Relaxed surfaces of KTe2Sc4As2Ge (R-3m)

Miller indices refer to the conventional cell with roughly a = 4.0 Å, c = 53.7 Å. A slab's termination, or an adsorbate's site, needn't be the most stable one. Unless it was free, the lattice is the bulk crystal's, which may come from another functional.

A (0001) slab (4 As, 2 Ge, 2 K, 8 Sc and 4 Te atoms), relaxed in r2SCAN:
20
Lattice="4.0082 0 0 0 6.9424 0 0 0 33.3735" pbc="T T F"
K 0 6.928 8.134
Te 0 2.377 10.283
Te 2.004 5.73 10.336
Sc 2.004 1.175 12.012
Sc 0 4.615 12.083
As 0 0.01 13.572
As 2.004 3.466 13.593
Sc 0 2.306 15.099
Sc 2.004 5.796 15.091
Ge 2.004 1.157 16.687
Ge 0 4.628 16.687
Sc 0 0.008 18.274
Sc 2.004 3.461 18.283
As 0 2.304 19.801
As 2.004 5.791 19.781
Sc 0 4.641 21.29
Sc 2.004 1.139 21.361
Te 2.004 3.527 23.037
Te 0 6.88 23.09
K 0 2.328 25.24
